Relaxed surfaces of SrAg35 (P-6m2)

Miller indices refer to the conventional cell with roughly a = 8.8 Å, c = 9.6 Å. A slab's termination, or an adsorbate's site, needn't be the most stable one. Unless it was free, the lattice is the bulk crystal's, which may come from another functional.

A (0001) slab (70 Ag and 2 Sr atoms), relaxed in r2SCAN with the first 36 atoms held:
72
Lattice="8.7723 0 0 -4.3861 7.597 0 0 0 32.2553" pbc="T T F"
Ag 0 0 12.509
Ag 2.955 0.029 12.509
Ag 5.817 0.029 12.509
Ag 1.503 2.545 12.509
Ag 4.386 2.532 12.509
Ag 7.269 2.545 12.509
Ag 2.934 5.023 12.509
Ag 5.839 5.023 12.509
Ag 0 5.065 12.509
Ag 0 1.758 14.798
Ag -2.863 6.718 14.798
Ag 2.863 6.718 14.798
Ag 2.908 1.679 14.937
Ag 5.864 1.679 14.937
Ag -1.458 4.223 14.902
Ag 1.458 4.223 14.902
Ag 4.386 4.239 14.937
Ag 0 6.748 14.902
Sr 0 0 17.318
Ag 4.386 2.532 17.318
Ag -1.486 2.604 17.318
Ag 1.486 2.604 17.318
Ag -2.874 5.008 17.318
Ag 2.874 5.008 17.318
Ag 0 5.065 17.318
Ag -1.388 7.582 17.318
Ag 1.388 7.582 17.318
Ag 2.908 1.679 19.699
Ag 5.864 1.679 19.699
Ag -1.458 4.223 19.734
Ag 1.458 4.223 19.734
Ag 4.386 4.239 19.699
Ag 0 6.748 19.734
Ag 0 1.758 19.838
Ag -2.863 6.718 19.838
Ag 2.863 6.718 19.838
Sr 0 0 6.673
Ag 2.964 0.001 7.815
Ag 5.808 0.001 7.815
Ag 4.386 2.532 7.762
Ag -1.483 2.567 7.815
Ag 1.483 2.567 7.815
Ag -2.904 5.03 7.815
Ag 2.904 5.03 7.815
Ag 0 5.065 7.783
Ag 0 1.663 10.119
Ag 2.923 1.688 10.143
Ag 5.849 1.688 10.143
Ag 4.386 4.222 10.143
Ag -2.946 6.765 10.119
Ag 2.946 6.765 10.119
Ag -1.45 4.227 10.172
Ag 1.45 4.227 10.172
Ag 0 6.739 10.172
Ag 0 0 22.117
Ag 2.943 0.014 22.132
Ag 5.83 0.014 22.132
Ag 1.483 2.541 22.132
Ag 4.386 2.532 22.063
Ag 7.289 2.541 22.132
Ag 2.927 5.042 22.132
Ag 5.845 5.042 22.132
Ag 0 5.065 22.11
Ag 0 1.686 24.458
Ag 2.933 1.693 24.47
Ag 5.839 1.693 24.47
Ag -1.457 4.223 24.48
Ag 1.457 4.223 24.48
Ag 4.386 4.21 24.47
Ag 0 6.747 24.48
Ag -2.926 6.754 24.458
Ag 2.926 6.754 24.458

A (10-10) slab (70 Ag and 2 Sr atoms), relaxed in r2SCAN with the first 24 atoms held:
72
Lattice="8.7723 0 0 0 9.6182 0 0 0 28.9439" pbc="T T F"
Ag 1.486 0 12.722
Ag 7.286 0 12.722
Ag 4.386 0 12.794
Ag 1.503 4.809 12.781
Ag 4.386 4.809 12.794
Ag 7.269 4.809 12.781
Ag 2.908 2.381 13.647
Ag 5.864 2.381 13.647
Ag 0 2.52 13.568
Ag 0 7.098 13.568
Ag 2.908 7.237 13.647
Ag 5.864 7.237 13.647
Sr 0 0 15.326
Ag 2.998 0 15.341
Ag 5.774 0 15.341
Ag 0 4.809 15.326
Ag 2.955 4.809 15.297
Ag 5.817 4.809 15.297
Ag 4.386 2.416 16.175
Ag 1.523 2.52 16.205
Ag 7.25 2.52 16.205
Ag 1.523 7.098 16.205
Ag 7.25 7.098 16.205
Ag 4.386 7.202 16.175
Sr 4.386 0 6.96
Ag 1.399 0 7.923
Ag 7.373 0 7.923
Ag 1.46 4.809 7.904
Ag 4.386 4.809 7.904
Ag 7.312 4.809 7.904
Ag 0 2.42 8.559
Ag 2.911 2.426 8.586
Ag 5.861 2.426 8.586
Ag 0 7.199 8.559
Ag 2.911 7.192 8.586
Ag 5.861 7.192 8.586
Ag 2.985 0 10.206
Ag 5.788 0 10.206
Ag 0 0 10.345
Ag 0 4.809 10.331
Ag 2.93 4.809 10.332
Ag 5.843 4.809 10.332
Ag 1.471 2.395 11.102
Ag 4.386 2.393 11.126
Ag 7.302 2.395 11.102
Ag 1.471 7.223 11.102
Ag 4.386 7.226 11.126
Ag 7.302 7.223 11.102
Ag 4.386 4.809 17.834
Ag 4.386 0 17.888
Ag 1.457 4.809 17.905
Ag 7.315 4.809 17.905
Ag 1.545 0 17.989
Ag 7.227 0 17.989
Ag 0 2.363 18.617
Ag 0 7.255 18.617
Ag 2.943 2.414 18.672
Ag 5.829 2.414 18.672
Ag 2.943 7.204 18.672
Ag 5.829 7.204 18.672
Ag 0 0 20.449
Ag 0 4.809 20.409
Ag 2.932 4.809 20.407
Ag 5.84 4.809 20.407
Ag 2.945 0 20.509
Ag 5.827 0 20.509
Ag 1.454 2.408 21.048
Ag 7.318 2.408 21.048
Ag 1.454 7.211 21.048
Ag 7.318 7.211 21.048
Ag 4.386 2.424 21.084
Ag 4.386 7.194 21.084

A (11-20) slab (105 Ag and 3 Sr atoms), relaxed in r2SCAN:
108
Lattice="9.6182 0 0 0 15.194 0 0 0 30.0397" pbc="T T F"
Ag 2.421 8.483 7.986
Ag 7.197 8.483 7.986
Ag 0 9.995 7.986
Ag 4.809 10.036 8.011
Ag 0 7.438 9.109
Ag 4.809 7.496 9.231
Ag 2.41 11.033 9.211
Ag 7.208 11.033 9.211
Ag 0 12.52 9.315
Ag 4.809 12.586 9.348
Ag 2.412 5.945 9.39
Ag 7.206 5.945 9.39
Sr 0 0.532 9.75
Ag 0 4.953 10.576
Ag 4.809 4.992 10.633
Ag 2.404 13.528 10.613
Ag 7.214 13.528 10.613
Ag 2.408 8.474 10.739
Ag 7.21 8.474 10.739
Ag 4.809 15.121 10.715
Ag 2.392 3.404 10.751
Ag 7.226 3.404 10.751
Ag 0 10.092 10.761
Ag 4.809 10.095 10.785
Ag 2.411 0.832 12.035
Ag 7.207 0.832 12.035
Ag 4.809 2.483 12.015
Ag 0 7.529 11.967
Ag 0 2.516 12.098
Ag 4.809 7.516 12.113
Ag 2.392 11.026 12.124
Ag 7.226 11.026 12.124
Ag 0 12.838 12.068
Ag 2.367 5.909 12.208
Ag 7.251 5.909 12.208
Ag 4.809 12.677 12.171
Ag 0 0.06 13.495
Ag 0 4.927 13.538
Ag 4.809 4.971 13.518
Ag 2.524 8.499 13.54
Ag 7.094 8.499 13.54
Ag 0 10.323 13.542
Ag 4.809 0.034 13.577
Ag 2.418 3.283 13.583
Ag 7.2 3.283 13.583
Ag 4.809 10.2 13.607
Ag 2.397 13.533 13.556
Ag 7.221 13.533 13.556
Ag 2.391 0.798 15.02
Ag 7.227 0.798 15.02
Ag 0 2.481 15.02
Ag 4.809 2.509 15.02
Ag 2.52 5.785 15.02
Ag 7.099 5.785 15.02
Sr 0 7.6 15.02
Ag 4.809 7.555 15.02
Ag 2.38 10.995 15.02
Ag 7.239 10.995 15.02
Ag 4.809 12.726 15.02
Ag 0 12.796 15.02
Ag 4.809 10.2 16.433
Ag 4.809 0.034 16.462
Ag 0 0.06 16.545
Ag 2.418 3.283 16.457
Ag 7.2 3.283 16.457
Ag 0 4.927 16.501
Ag 4.809 4.971 16.521
Ag 2.524 8.499 16.499
Ag 7.094 8.499 16.499
Ag 0 10.323 16.498
Ag 2.397 13.533 16.484
Ag 7.221 13.533 16.484
Ag 2.367 5.909 17.832
Ag 7.251 5.909 17.832
Ag 0 2.516 17.942
Ag 4.809 7.516 17.927
Ag 2.392 11.026 17.916
Ag 7.226 11.026 17.916
Ag 4.809 12.677 17.869
Ag 2.411 0.832 18.005
Ag 7.207 0.832 18.005
Ag 4.809 2.483 18.024
Ag 0 12.838 17.972
Ag 0 7.529 18.073
Ag 2.392 3.404 19.288
Ag 7.226 3.404 19.288
Ag 2.408 8.474 19.301
Ag 7.21 8.474 19.301
Ag 0 10.092 19.279
Ag 4.809 10.095 19.255
Ag 4.809 15.121 19.325
Ag 4.809 4.992 19.406
Ag 2.404 13.528 19.427
Ag 7.214 13.528 19.427
Ag 0 4.953 19.464
Sr 0 0.532 20.289
Ag 2.412 5.945 20.65
Ag 7.206 5.945 20.65
Ag 0 12.52 20.724
Ag 4.809 12.586 20.691
Ag 4.809 7.496 20.808
Ag 2.41 11.033 20.829
Ag 7.208 11.033 20.829
Ag 0 7.438 20.931
Ag 4.809 10.036 22.028
Ag 2.421 8.483 22.054
Ag 7.197 8.483 22.054
Ag 0 9.995 22.054

A (20-21) slab (105 Ag and 3 Sr atoms), relaxed in r2SCAN with the first 38 atoms held:
108
Lattice="8.7723 0 0 4.3861 20.6821 0 0 0 25.4997" pbc="T T F"
Ag 4.386 18.822 10.734
Ag 4.386 10.881 11.233
Ag 7.25 10.967 11.299
Ag 10.295 10.967 11.299
Ag 2.955 13.429 11.296
Ag 5.817 13.429 11.296
Ag 8.772 13.419 11.323
Ag 2.928 5.459 11.807
Ag 5.844 5.459 11.807
Ag 8.772 5.498 11.805
Ag 4.386 8.016 11.911
Ag 7.26 7.995 11.964
Ag 10.284 7.995 11.964
Ag 1.478 0.041 12.402
Ag 7.295 0.041 12.402
Ag 4.386 0.199 12.379
Ag 2.883 2.617 12.489
Ag 5.889 2.617 12.489
Ag 8.772 2.613 12.5
Ag 7.25 15.225 12.981
Ag 10.295 15.225 12.981
Ag 4.386 15.333 12.991
Ag 5.774 17.886 13.103
Sr 8.772 17.892 13.089
Ag 11.77 17.886 13.103
Ag 8.772 9.927 13.554
Ag 2.928 9.954 13.582
Ag 5.844 9.954 13.582
Ag 4.386 12.488 13.678
Ag 7.32 12.473 13.716
Ag 10.225 12.473 13.716
Ag 4.386 4.457 14.061
Ag 1.478 4.558 14.186
Ag 7.295 4.558 14.186
Ag 2.9 7.112 14.2
Ag 5.872 7.112 14.2
Ag 8.772 7.085 14.267
Ag 4.386 19.827 14.766
Ag 1.445 1.985 7.826
Ag 4.382 1.971 7.815
Ag 7.326 1.984 7.826
Ag 2.927 4.447 7.975
Ag 5.844 4.447 7.974
Ag 8.772 4.508 7.997
Ag 5.828 19.801 8.324
Ag 8.771 19.798 8.341
Ag 11.716 19.8 8.324
Ag 4.385 17.244 8.4
Ag 7.293 17.277 8.351
Ag 10.244 17.277 8.351
Sr 8.771 9.04 8.527
Ag 7.233 14.418 8.917
Ag 10.31 14.421 8.915
Ag 2.884 11.804 8.956
Ag 5.885 11.802 8.957
Ag 8.772 12.073 8.967
Ag 4.388 14.374 8.992
Ag 4.386 6.455 9.44
Ag 1.511 6.41 9.508
Ag 7.262 6.411 9.509
Ag 2.954 8.966 9.66
Ag 5.82 8.964 9.658
Ag 2.916 0.986 10.036
Ag 5.853 0.99 10.037
Ag 8.771 0.96 10.074
Ag 1.453 3.535 10.233
Ag 4.385 3.542 10.233
Ag 7.32 3.537 10.233
Ag 8.77 16.167 10.519
Ag 7.262 18.897 10.631
Ag 10.283 18.899 10.629
Ag 5.88 16.288 10.67
Ag 11.663 16.287 10.668
Ag 1.442 1.729 14.832
Ag 4.387 1.699 14.849
Ag 7.335 1.727 14.833
Ag 7.231 19.909 14.801
Ag 10.315 19.911 14.802
Ag 8.772 14.468 15.249
Ag 5.833 14.403 15.292
Ag 11.712 14.403 15.292
Ag 4.387 16.989 15.483
Ag 7.212 16.954 15.538
Ag 10.335 16.955 15.536
Ag 4.385 9.124 15.801
Ag 7.286 8.954 15.917
Ag 10.258 8.954 15.918
Ag 8.775 11.48 16.047
Ag 2.902 11.529 16.056
Ag 5.869 11.529 16.056
Ag 2.919 3.588 16.465
Ag 5.856 3.588 16.466
Ag 8.771 3.57 16.532
Ag 1.399 6.085 16.506
Ag 7.378 6.087 16.507
Ag 8.772 18.887 16.99
Ag 8.777 0.719 17.099
Ag 2.926 0.756 17.144
Ag 5.852 0.758 17.145
Ag 5.84 18.888 17.138
Ag 11.708 18.89 17.136
Sr 4.386 6.42 17.316
Ag 4.387 13.485 17.539
Ag 7.327 13.524 17.509
Ag 10.219 13.526 17.51
Ag 8.775 16.013 17.693
Ag 5.823 15.972 17.763
Ag 11.725 15.973 17.765
